Relaxed structures: GaP0.3125Sb0.6875/Ge0.875Sn0.125 on In0.25Ga0.75As(110)

Each layer is strained to the substrate's lattice, and an alloy is one quasirandom cell.

Bulk Ge0.875Sn0.125, strained in its (110) plane (28 Ge and 4 Sn atoms), relaxed in r2SCAN+rVV10:
32
Lattice="8.1459 0 0 0 11.52 0 0 0 8.1647" pbc="T T T"
Ge 0.001 0.001 1.041
Ge 6.094 4.292 1.04
Ge 4.077 5.714 1.04
Ge 2.057 10.087 1.043
Ge 4.079 0.021 1.055
Ge 2.052 4.265 1.055
Ge 8.142 5.633 1.118
Ge 6.1 10.179 1.12
Ge 4.085 1.462 3.032
Ge 8.131 1.464 3.033
Ge 2.05 2.786 2.978
Ge 6.089 2.882 3.045
Ge 4.101 7.202 3.033
Ge 8.112 7.192 3.019
Ge 2.034 8.56 2.98
Ge 6.107 8.673 3.038
Ge 8.062 5.739 4.988
Ge 6.096 10.193 4.99
Ge 4.139 0.122 5.072
Ge 8.081 0.1 5.086
Sn 2.046 4.277 5.076
Ge 6.086 4.304 5.086
Ge 4.138 5.817 5.091
Sn 2.052 10.092 5.093
Sn 6.035 8.755 7.148
Ge 4.101 1.442 7.176
Ge 8.114 1.439 7.176
Ge 2.033 2.806 7.232
Ge 6.108 2.905 7.163
Sn 0.053 7.118 7.169
Ge 4.038 7.128 7.18
Ge 2.131 8.629 7.239

A superlattice of the two layers (32 Ga, 56 Ge, 10 P, 22 Sb and 8 Sn atoms), relaxed in r2SCAN:
128
Lattice="8.1459 0 0 0 11.52 0 0 0 33.2623" pbc="T T T"
Ga 4.076 0.114 0.932
Ga 0.006 5.435 1.023
P 2.051 4.191 1.112
P 6.103 4.219 1.124
Ga 4.083 5.601 1.104
Sb 2.06 10.038 1.135
Ga 0.003 0.174 1.164
Sb 6.103 10.124 1.217
Sb 4.075 1.458 3.139
P 8.127 1.502 3.142
Ga 1.911 2.846 3.072
P 4.109 6.958 3.118
Sb 8.139 6.992 3.11
Ga 5.964 8.406 3.148
Ga 6.213 2.928 3.186
Ga 2.209 8.374 3.164
Ga 0.004 0.111 5.08
Ga 4.212 5.666 5.123
P 6.107 4.241 5.242
Sb 2.024 9.983 5.22
Sb 6.125 9.989 5.231
Ga 4.07 0.006 5.273
Sb 2.03 4.253 5.267
Ga 7.992 5.616 5.281
Sb 8.126 1.443 7.401
Sb 4.095 1.465 7.419
Ga 6.105 3.075 7.391
Sb 4.105 7.029 7.401
Sb 8.119 7.014 7.441
Ga 2.017 8.567 7.399
Ga 6.135 8.622 7.436
Ga 2.043 2.984 7.559
P 6.111 4.24 9.532
Ga 8.134 5.49 9.542
Ga 4.086 11.518 9.536
P 2.036 4.261 9.551
Ga 4.092 5.571 9.635
Sb 2.024 9.995 9.574
Sb 6.115 10.001 9.598
Ga 8.12 0.093 9.681
Ga 1.9 2.869 11.465
Sb 4.078 1.487 11.634
P 8.116 1.52 11.571
Ga 6.217 2.96 11.586
P 4.105 6.969 11.596
Sb 8.133 7.006 11.643
Ga 2.202 8.376 11.625
Ga 5.96 8.411 11.625
Ga 0.002 0.1 13.492
Ga 4.204 5.664 13.59
Sb 2.032 4.224 13.697
P 6.105 4.237 13.665
Sb 2.025 9.991 13.67
Sb 6.114 10.005 13.693
Ga 4.062 0.018 13.767
Ga 7.999 5.603 13.805
Sb 8.125 1.426 15.805
Ga 6.104 3.08 15.792
Sb 4.093 7.149 15.814
Sb 4.089 1.441 15.942
Sb 8.118 7.143 15.909
Ga 2.023 8.721 15.949
Ga 2.032 2.983 15.988
Ga 6.115 8.754 15.988
Ge 6.109 4.354 17.91
Ge 2.028 4.386 17.968
Ge 2.028 10.1 17.956
Ge 6.109 10.099 17.979
Ge 8.119 11.496 18.049
Ge 4.091 5.746 18.066
Ge 8.12 5.741 18.105
Ge 4.091 11.465 18.107
Ge 2.045 2.85 19.864
Ge 6.091 2.953 19.94
Ge 2.03 8.627 19.926
Ge 4.091 1.521 19.973
Ge 8.12 1.529 19.972
Ge 4.102 7.281 20.008
Ge 8.106 7.281 19.999
Ge 6.106 8.741 19.998
Ge 8.069 5.773 21.918
Ge 6.089 10.28 21.931
Ge 4.132 0.209 22.03
Ge 8.082 0.175 22.039
Sn 2.051 4.306 22.003
Ge 6.081 4.356 22.01
Ge 4.131 5.865 22.041
Sn 2.055 10.165 22.034
Ge 4.101 1.519 24.128
Ge 8.116 1.513 24.134
Ge 6.108 2.975 24.111
Sn 0.058 7.166 24.087
Ge 4.039 7.182 24.129
Sn 6.04 8.809 24.072
Ge 2.035 2.88 24.193
Ge 2.132 8.687 24.173
Ge 4.081 0.078 26.144
Ge 2.058 10.151 26.139
Ge 0.002 0.063 26.157
Ge 2.051 4.335 26.191
Ge 6.098 4.354 26.17
Ge 8.142 5.706 26.216
Ge 4.081 5.783 26.168
Ge 6.102 10.238 26.209
Ge 4.088 1.506 28.121
Ge 2.056 2.834 28.114
Ge 8.114 7.28 28.097
Ge 2.038 8.644 28.085
Ge 6.11 8.759 28.142
Ge 8.136 1.51 28.169
Ge 6.091 2.926 28.181
Ge 4.106 7.282 28.155
Ge 8.062 5.802 30.027
Ge 6.1 10.27 30.111
Ge 4.137 0.202 30.176
Sn 2.046 4.359 30.199
Ge 6.092 4.38 30.21
Ge 4.146 5.88 30.201
Sn 2.053 10.155 30.22
Ge 8.086 0.183 30.26
Sn 6.053 8.681 32.163
Ge 4.106 1.54 32.252
Ge 6.11 2.979 32.317
Sn 0.05 7.028 32.274
Ge 2.123 8.537 32.259
Ge 8.119 1.522 32.368
Ge 2.042 2.891 32.374
Ge 4.05 7.066 32.353
